Relaxed structures from a DFT study of CH3N(C)CH3 adsorbed on Co(0001)

They can include metastable forms and reference structures, such as a clean host or a free molecule. Learned potentials proposed many of the starting structures, and made any amorphous part.

A slab (C3Co64H6N, net moment 102.6 μB), relaxed in rev-vdW-DF2 with the first 32 atoms held:
74
Lattice="9.913 0 0 -4.9565 8.5849 0 0 0 22.5" pbc="T T F"
Co 0 1.431 6
Co 2.478 1.431 6
Co 4.957 1.431 6
Co 7.435 1.431 6
Co -1.239 3.577 6
Co 1.239 3.577 6
Co 3.717 3.577 6
Co 6.196 3.577 6
Co -2.478 5.723 6
Co 0 5.723 6
Co 2.478 5.723 6
Co 4.957 5.723 6
Co -3.717 7.87 6
Co -1.239 7.87 6
Co 1.239 7.87 6
Co 3.717 7.87 6
Co 1.239 0.715 8.001
Co 3.717 0.715 8.001
Co 6.196 0.715 8.001
Co 8.674 0.715 8.001
Co 0 2.862 8.001
Co 2.478 2.862 8.001
Co 4.957 2.862 8.001
Co 7.435 2.862 8.001
Co -1.239 5.008 8.001
Co 1.239 5.008 8.001
Co 3.717 5.008 8.001
Co 6.196 5.008 8.001
Co -2.478 7.154 8.001
Co 0 7.154 8.001
Co 2.478 7.154 8.001
Co 4.957 7.154 8.001
Co 0.004 1.432 10.043
Co 2.483 1.426 10.044
Co 4.964 1.425 10.044
Co 7.443 1.432 10.042
Co -1.233 3.575 10.045
Co 1.247 3.576 10.039
Co 3.725 3.574 10.04
Co 6.201 3.576 10.039
Co -2.466 5.722 10.039
Co 0.002 5.721 10.04
Co 2.485 5.721 10.036
Co 4.964 5.721 10.036
Co -3.711 7.874 10.024
Co -1.233 7.866 10.046
Co 1.247 7.872 10.025
Co 3.724 7.87 10.036
Co 1.226 0.722 11.975
Co 3.723 0.728 12.03
Co 6.217 0.721 11.974
Co 8.678 0.71 11.986
Co 0.01 2.865 11.986
Co 2.484 2.858 11.98
Co 4.961 2.859 11.979
Co 7.434 2.865 11.986
Co -1.235 4.993 11.987
Co 1.242 5.013 11.979
Co 3.722 5.009 11.978
Co 6.202 5.014 11.977
Co -2.505 7.144 12.032
Co 0.034 7.146 12.033
Co 2.476 7.153 11.973
Co 4.968 7.155 11.973
C -1.237 7.74 13.263
N -1.24 7.914 14.591
H -3.324 8.091 14.686
H 0.846 8.054 14.696
C -2.48 7.899 15.361
C -0.004 7.874 15.367
H -2.624 6.915 15.839
H 0.12 6.885 15.841
H 2.518 0.09 16.14
H 4.921 0.062 16.149

A slab (C3Co64H6N, net moment 102.8 μB), relaxed in rev-vdW-DF2 with the first 32 atoms held:
74
Lattice="9.913 0 0 -4.9565 8.5849 0 0 0 22.5" pbc="T T F"
Co 0 1.431 6
Co 2.478 1.431 6
Co 4.957 1.431 6
Co 7.435 1.431 6
Co -1.239 3.577 6
Co 1.239 3.577 6
Co 3.717 3.577 6
Co 6.196 3.577 6
Co -2.478 5.723 6
Co 0 5.723 6
Co 2.478 5.723 6
Co 4.957 5.723 6
Co -3.717 7.87 6
Co -1.239 7.87 6
Co 1.239 7.87 6
Co 3.717 7.87 6
Co 1.239 0.715 8.001
Co 3.717 0.715 8.001
Co 6.196 0.715 8.001
Co 8.674 0.715 8.001
Co 0 2.862 8.001
Co 2.478 2.862 8.001
Co 4.957 2.862 8.001
Co 7.435 2.862 8.001
Co -1.239 5.008 8.001
Co 1.239 5.008 8.001
Co 3.717 5.008 8.001
Co 6.196 5.008 8.001
Co -2.478 7.154 8.001
Co 0 7.154 8.001
Co 2.478 7.154 8.001
Co 4.957 7.154 8.001
Co 0.006 1.428 10.039
Co 2.483 1.426 10.049
Co 4.961 1.428 10.045
Co 7.443 1.425 10.037
Co -1.238 3.573 10.045
Co 1.237 3.574 10.017
Co 3.722 3.57 10.044
Co -2.476 5.715 10.043
Co 0.003 5.717 10.042
Co 2.482 5.719 10.032
Co 4.962 5.721 10.037
Co -3.711 7.864 10.039
Co -1.236 7.859 10.016
Co 1.244 7.863 10.033
Co 3.724 7.865 10.041
Co 6.195 3.569 10.054
Co 1.238 0.71 11.992
Co 3.745 0.7 12.034
Co 6.215 0.706 11.972
Co 8.684 0.714 11.98
Co 0.013 2.86 11.977
Co 2.484 2.885 12.034
Co 4.953 2.856 12.044
Co 7.437 2.856 11.986
Co -1.233 5.006 11.988
Co 1.249 4.999 11.974
Co 3.723 5.022 11.972
Co 6.196 5.006 11.984
Co -2.468 7.16 11.975
Co 0.003 7.16 11.974
Co 2.481 7.151 11.977
Co 4.965 7.156 11.98
C 3.506 2.017 13.316
N 3.633 2.086 14.641
H 4.809 0.357 14.732
H 2.715 3.963 14.746
C 4.236 1 15.411
C 2.987 3.14 15.418
H 3.451 0.397 15.9
H 2.072 2.753 15.901
H 4.899 1.421 16.182
H 3.678 3.5 16.195

A slab (C3Co64H6N, net moment 102.6 μB), relaxed in rev-vdW-DF2 with the first 32 atoms held:
74
Lattice="9.913 0 0 -4.9565 8.5849 0 0 0 22.5" pbc="T T F"
Co 0 1.431 6
Co 2.478 1.431 6
Co 4.957 1.431 6
Co 7.435 1.431 6
Co -1.239 3.577 6
Co 1.239 3.577 6
Co 3.717 3.577 6
Co 6.196 3.577 6
Co -2.478 5.723 6
Co 0 5.723 6
Co 2.478 5.723 6
Co 4.957 5.723 6
Co -3.717 7.87 6
Co -1.239 7.87 6
Co 1.239 7.87 6
Co 3.717 7.87 6
Co 1.239 0.715 8.001
Co 3.717 0.715 8.001
Co 6.196 0.715 8.001
Co 8.674 0.715 8.001
Co 0 2.862 8.001
Co 2.478 2.862 8.001
Co 4.957 2.862 8.001
Co 7.435 2.862 8.001
Co -1.239 5.008 8.001
Co 1.239 5.008 8.001
Co 3.717 5.008 8.001
Co 6.196 5.008 8.001
Co -2.478 7.154 8.001
Co 0 7.154 8.001
Co 2.478 7.154 8.001
Co 4.957 7.154 8.001
Co 0.008 1.43 10.039
Co 2.486 1.427 10.04
Co 4.962 1.43 10.039
Co 7.441 1.429 10.046
Co -1.237 3.575 10.04
Co 1.245 3.575 10.037
Co 3.725 3.575 10.037
Co 6.208 3.576 10.039
Co -2.472 5.72 10.046
Co 0.008 5.726 10.025
Co 2.485 5.723 10.036
Co 4.963 5.727 10.024
Co -3.713 7.864 10.044
Co -1.232 7.864 10.044
Co 1.247 7.871 10.042
Co 3.722 7.871 10.043
Co 1.245 0.713 11.98
Co 3.722 0.713 11.979
Co 6.195 0.719 11.986
Co 8.684 0.718 11.987
Co 7.439 2.847 11.987
Co 0.003 2.867 11.979
Co 2.483 2.863 11.978
Co 4.963 2.867 11.978
Co -1.205 5 12.033
Co 1.237 5.007 11.973
Co 3.729 5.009 11.973
Co 6.169 4.997 12.033
Co 2.483 7.149 11.986
Co -2.473 7.167 12.029
Co 0.022 7.16 11.974
Co 4.944 7.16 11.975
C -2.477 5.594 13.262
N -2.479 5.773 14.591
H -0.394 5.931 14.693
H 5.35 5.938 14.688
C -1.242 5.744 15.364
C 6.195 5.748 15.361
H -1.108 4.757 15.84
H 6.057 4.762 15.837
H -3.68 6.523 16.142
H -1.28 6.519 16.145

A slab (C3Co64H6N, net moment 102.6 μB), relaxed in rev-vdW-DF2 with the first 32 atoms held:
74
Lattice="9.913 0 0 -4.9565 8.5849 0 0 0 22.5" pbc="T T F"
Co 0 1.431 6
Co 2.478 1.431 6
Co 4.957 1.431 6
Co 7.435 1.431 6
Co -1.239 3.577 6
Co 1.239 3.577 6
Co 3.717 3.577 6
Co 6.196 3.577 6
Co -2.478 5.723 6
Co 0 5.723 6
Co 2.478 5.723 6
Co 4.957 5.723 6
Co -3.717 7.87 6
Co -1.239 7.87 6
Co 1.239 7.87 6
Co 3.717 7.87 6
Co 1.239 0.715 8.001
Co 3.717 0.715 8.001
Co 6.196 0.715 8.001
Co 8.674 0.715 8.001
Co 0 2.862 8.001
Co 2.478 2.862 8.001
Co 4.957 2.862 8.001
Co 7.435 2.862 8.001
Co -1.239 5.008 8.001
Co 1.239 5.008 8.001
Co 3.717 5.008 8.001
Co 6.196 5.008 8.001
Co -2.478 7.154 8.001
Co 0 7.154 8.001
Co 2.478 7.154 8.001
Co 4.957 7.154 8.001
Co 0.004 1.427 10.039
Co 2.481 1.423 10.042
Co 4.96 1.425 10.036
Co 7.441 1.425 10.036
Co -1.232 3.572 10.04
Co 1.248 3.574 10.044
Co 3.719 3.569 10.025
Co 6.201 3.573 10.036
Co -2.473 5.717 10.039
Co 0.007 5.722 10.045
Co 2.485 5.72 10.046
Co 4.959 5.723 10.04
Co -3.712 7.865 10.045
Co -1.238 7.866 10.043
Co 1.239 7.862 10.024
Co 3.725 7.859 10.039
Co 1.236 0.715 11.986
Co 3.725 0.715 11.986
Co 6.201 0.706 11.973
Co 8.673 0.708 11.977
Co 2.485 2.84 11.974
Co 0.005 2.86 11.979
Co 4.957 2.864 11.973
Co 7.436 2.857 11.979
Co -1.233 5.005 11.98
Co 1.232 4.997 12.03
Co 3.742 4.983 12.033
Co 6.193 5.003 11.979
Co -2.475 7.145 11.986
Co -0.011 7.162 11.975
Co 2.475 7.183 12.032
Co 4.972 7.158 11.987
C 2.594 5.788 13.263
N 2.443 5.704 14.592
H 3.353 3.822 14.696
H 1.256 7.425 14.691
C 3.095 4.652 15.366
C 1.849 6.792 15.363
H 4.02 5.034 15.832
H 2.638 7.408 15.829
H 2.412 4.3 16.154
H 1.206 6.374 16.151

A slab (C3Co64H6N, net moment 102.5 μB), relaxed in rev-vdW-DF2 with the first 32 atoms held:
74
Lattice="9.913 0 0 -4.9565 8.5849 0 0 0 22.5" pbc="T T F"
Co 0 1.431 6
Co 2.478 1.431 6
Co 4.957 1.431 6
Co 7.435 1.431 6
Co -1.239 3.577 6
Co 1.239 3.577 6
Co 3.717 3.577 6
Co 6.196 3.577 6
Co -2.478 5.723 6
Co 0 5.723 6
Co 2.478 5.723 6
Co 4.957 5.723 6
Co -3.717 7.87 6
Co -1.239 7.87 6
Co 1.239 7.87 6
Co 3.717 7.87 6
Co 1.239 0.715 8.001
Co 3.717 0.715 8.001
Co 6.196 0.715 8.001
Co 8.674 0.715 8.001
Co 0 2.862 8.001
Co 2.478 2.862 8.001
Co 4.957 2.862 8.001
Co 7.435 2.862 8.001
Co -1.239 5.008 8.001
Co 1.239 5.008 8.001
Co 3.717 5.008 8.001
Co 6.196 5.008 8.001
Co -2.478 7.154 8.001
Co 0 7.154 8.001
Co 2.478 7.154 8.001
Co 4.957 7.154 8.001
Co 0.006 1.43 10.035
Co 2.487 1.427 10.032
Co 4.964 1.427 10.04
Co 7.443 1.423 10.043
Co -1.234 3.572 10.037
Co 1.245 3.574 10.04
Co 3.725 3.572 10.032
Co 6.206 3.567 10.015
Co -2.472 5.719 10.049
Co 0.007 5.721 10.037
Co 2.482 5.718 10.035
Co 4.964 5.721 10.044
Co -3.712 7.864 10.044
Co -1.225 7.866 10.015
Co 1.25 7.866 10.043
Co 3.729 7.863 10.054
Co 1.24 0.731 11.971
Co 3.713 0.708 11.973
Co 6.197 0.715 11.986
Co 8.68 0.714 11.985
Co -0.002 2.865 11.98
Co 2.482 2.859 11.976
Co 4.961 2.869 11.973
Co 7.432 2.867 11.976
Co -1.232 5.004 11.99
Co 1.235 5.007 11.98
Co 3.704 4.999 11.971
Co 6.172 4.991 12.034
Co 2.483 7.149 11.985
Co 4.968 7.147 12.043
Co -2.476 7.183 12.034
Co -0.006 7.153 11.976
C -3.499 6.312 13.311
N -3.618 6.381 14.637
H 5.128 4.646 14.735
H -2.702 8.259 14.736
C 5.698 5.295 15.411
C -2.977 7.44 15.411
H 6.486 4.698 15.902
H -2.065 7.057 15.901
H 5.033 5.715 16.18
H -3.672 7.804 16.182
